Relaxed structures from a DFT study of the Σ11 (332)[1-10] symmetric tilt grain boundary in bcc Nb

They can include metastable forms and reference structures, such as a clean host or a free molecule. Learned potentials proposed many of the starting structures, and made any amorphous part.

One form of the boundary (Nb36), relaxed in r2SCAN:
{"group": "Pnma", "cell": {"a": 5.478, "b": 4.672, "c": 25.464}, "sites": [["Nb", "4c", 0.0032, 0.25, 0.8455], ["Nb", "4c", 0.0305, 0.75, 0.2816], ["Nb", "4c", 0.0475, 0.25, 0.597], ["Nb", "4c", 0.0913, 0.25, 0.9587], ["Nb", "4c", 0.1364, 0.25, 0.4861], ["Nb", "4c", 0.1816, 0.25, 0.0688], ["Nb", "4c", 0.1943, 0.75, 0.7762], ["Nb", "4c", 0.2241, 0.25, 0.3778], ["Nb", "4c", 0.2324, 0.75, 0.6755]]}

One form of the boundary (Nb38), relaxed in r2SCAN:
{"group": "Pbam", "cell": {"a": 5.478, "b": 26.858, "c": 4.672}, "sites": [["Nb", "2d", 0, 0.5, 0.5], ["Nb", "4g", 0.0623, 0.2252, 0], ["Nb", "4g", 0.1004, 0.3206, 0], ["Nb", "4g", 0.1432, 0.1291, 0], ["Nb", "4g", 0.1858, 0.4216, 0], ["Nb", "4g", 0.2294, 0.0262, 0], ["Nb", "4h", 0.0443, 0.9481, 0.5], ["Nb", "4h", 0.0856, 0.6049, 0.5], ["Nb", "4h", 0.1285, 0.8406, 0.5], ["Nb", "4h", 0.1626, 0.7202, 0.5]]}

One form of the boundary (Nb40), relaxed in r2SCAN:
{"group": "Pnma", "cell": {"a": 5.478, "b": 4.672, "c": 28.281}, "sites": [["Nb", "4c", 0.003, 0.25, 0.6351], ["Nb", "4c", 0.0411, 0.75, 0.183], ["Nb", "4c", 0.0471, 0.25, 0.9132], ["Nb", "4c", 0.0786, 0.75, 0.2736], ["Nb", "4c", 0.0915, 0.25, 0.5372], ["Nb", "4c", 0.1354, 0.25, 0.0124], ["Nb", "4c", 0.181, 0.25, 0.438], ["Nb", "4c", 0.1963, 0.75, 0.7215], ["Nb", "4c", 0.2252, 0.25, 0.1123], ["Nb", "4c", 0.2302, 0.75, 0.8359]]}

One form of the boundary (Nb40), relaxed in r2SCAN:
{"group": "Pnma", "cell": {"a": 5.478, "b": 4.672, "c": 28.282}, "sites": [["Nb", "4c", 0.003, 0.75, 0.8649], ["Nb", "4c", 0.041, 0.25, 0.317], ["Nb", "4c", 0.047, 0.75, 0.5868], ["Nb", "4c", 0.0785, 0.25, 0.2264], ["Nb", "4c", 0.0914, 0.75, 0.9628], ["Nb", "4c", 0.1354, 0.75, 0.4876], ["Nb", "4c", 0.181, 0.75, 0.062], ["Nb", "4c", 0.1964, 0.25, 0.7785], ["Nb", "4c", 0.2252, 0.75, 0.3877], ["Nb", "4c", 0.2302, 0.25, 0.6641]]}

One form of the boundary (Nb36), relaxed in r2SCAN:
{"group": "Pnma", "cell": {"a": 5.478, "b": 4.672, "c": 25.46}, "sites": [["Nb", "4c", 0.0034, 0.75, 0.8454], ["Nb", "4c", 0.0306, 0.25, 0.2816], ["Nb", "4c", 0.0477, 0.75, 0.5971], ["Nb", "4c", 0.0912, 0.75, 0.9587], ["Nb", "4c", 0.1363, 0.75, 0.4861], ["Nb", "4c", 0.1814, 0.75, 0.0688], ["Nb", "4c", 0.1943, 0.25, 0.7762], ["Nb", "4c", 0.2238, 0.75, 0.3778], ["Nb", "4c", 0.2326, 0.25, 0.6755]]}

One form of the boundary (Nb76), relaxed in r2SCAN:
76
Lattice="9.3435 0 0 0 5.4781 0 0 0 26.8877" pbc="T T T"
Nb 1.57 3.131 0.531
Nb 6.442 3.16 0.52
Nb 3.999 1.714 1.029
Nb 8.671 1.619 1.348
Nb 1.579 0.11 1.912
Nb 6.442 0.21 1.947
Nb 4.032 4.214 2.34
Nb 8.65 4.065 2.96
Nb 1.597 2.533 3.305
Nb 6.358 2.78 3.39
Nb 4.039 1.254 3.602
Nb 8.445 1.215 4.543
Nb 1.364 5.19 4.69
Nb 6.137 5.346 4.822
Nb 3.788 3.875 4.888
Nb 3.332 1.138 6.048
Nb 0.967 2.596 6.098
Nb 5.751 2.466 6.248
Nb 8.001 3.961 6.364
Nb 3.059 3.992 7.322
Nb 0.728 0.029 7.507
Nb 5.499 5.283 7.648
Nb 7.78 1.324 7.967
Nb 3.018 1.46 8.579
Nb 0.614 2.934 8.938
Nb 5.473 2.838 9.051
Nb 7.755 4.34 9.583
Nb 2.999 4.424 9.884
Nb 0.598 0.402 10.382
Nb 5.453 0.37 10.415
Nb 7.759 1.853 11.08
Nb 2.971 1.884 11.21
Nb 5.419 3.343 11.79
Nb 0.621 3.373 11.827
Nb 7.77 4.834 12.549
Nb 2.938 4.833 12.578
Nb 5.38 0.817 13.15
Nb 0.65 0.872 13.3
Nb 2.901 2.318 13.963
Nb 7.774 2.347 13.975
Nb 5.345 3.764 14.473
Nb 0.672 3.86 14.792
Nb 2.902 5.268 15.391
Nb 7.764 5.368 15.356
Nb 5.312 1.264 15.784
Nb 0.693 1.413 16.404
Nb 7.747 2.945 16.749
Nb 2.985 2.698 16.833
Nb 5.304 4.224 17.046
Nb 0.898 4.263 17.987
Nb 7.98 0.288 18.133
Nb 3.206 0.133 18.265
Nb 5.556 1.603 18.332
Nb 8.376 2.882 19.541
Nb 6.012 4.34 19.492
Nb 3.592 3.013 19.692
Nb 1.342 1.517 19.808
Nb 6.285 1.486 20.766
Nb 8.616 5.449 20.951
Nb 3.844 0.195 21.092
Nb 1.564 4.154 21.411
Nb 6.326 4.018 22.023
Nb 8.73 2.544 22.382
Nb 3.87 2.64 22.495
Nb 1.588 1.138 23.027
Nb 6.345 1.054 23.328
Nb 8.746 5.076 23.826
Nb 3.89 5.108 23.859
Nb 1.585 3.625 24.524
Nb 6.372 3.594 24.654
Nb 3.925 2.135 25.234
Nb 8.722 2.105 25.271
Nb 1.574 0.644 25.993
Nb 6.406 0.645 26.022
Nb 3.963 4.661 26.594
Nb 8.694 4.607 26.744

One form of the boundary (Nb36), relaxed in r2SCAN:
{"group": "Pnma", "cell": {"a": 5.478, "b": 4.672, "c": 25.46}, "sites": [["Nb", "4c", 0.0034, 0.75, 0.3454], ["Nb", "4c", 0.0305, 0.25, 0.7816], ["Nb", "4c", 0.0477, 0.75, 0.0971], ["Nb", "4c", 0.0912, 0.75, 0.4587], ["Nb", "4c", 0.1363, 0.75, 0.9861], ["Nb", "4c", 0.1814, 0.75, 0.5688], ["Nb", "4c", 0.1943, 0.25, 0.2762], ["Nb", "4c", 0.2238, 0.75, 0.8778], ["Nb", "4c", 0.2326, 0.25, 0.1755]]}

The cleaved cell (Nb38), relaxed in r2SCAN:
38
Lattice="4.6718 0 0 0 5.4781 0 0 0 39.858" pbc="T T F"
Nb 4.643 4.398 7.22
Nb 2.307 0.475 7.663
Nb 4.644 1.807 8.335
Nb 2.308 3.404 8.911
Nb 4.644 4.846 9.735
Nb 2.308 0.872 10.388
Nb 4.644 2.366 11.094
Nb 2.308 3.83 11.816
Nb 4.644 5.345 12.48
Nb 2.309 1.345 13.188
Nb 4.646 2.84 13.9
Nb 2.31 4.356 14.598
Nb 4.646 0.366 15.321
Nb 2.312 1.866 16.037
Nb 4.647 3.354 16.686
Nb 2.316 4.838 17.484
Nb 4.651 0.856 18.019
Nb 2.327 2.297 19.131
Nb 4.662 3.811 19.275
Nb 0.005 1.077 20.585
Nb 2.341 5.041 20.724
Nb 0.018 3.606 21.842
Nb 2.352 2.113 22.372
Nb 0.021 0.631 23.173
Nb 2.356 4.624 23.821
Nb 0.023 3.127 24.538
Nb 2.358 1.642 25.26
Nb 0.023 0.129 25.958
Nb 2.359 4.116 26.67
Nb 0.024 2.64 27.378
Nb 2.361 1.126 28.042
Nb 0.025 5.142 28.763
Nb 2.361 3.649 29.469
Nb 0.025 2.146 30.123
Nb 2.361 0.705 30.946
Nb 0.025 4.587 31.523
Nb 2.361 3.254 32.194
Nb 0.026 1.699 32.638
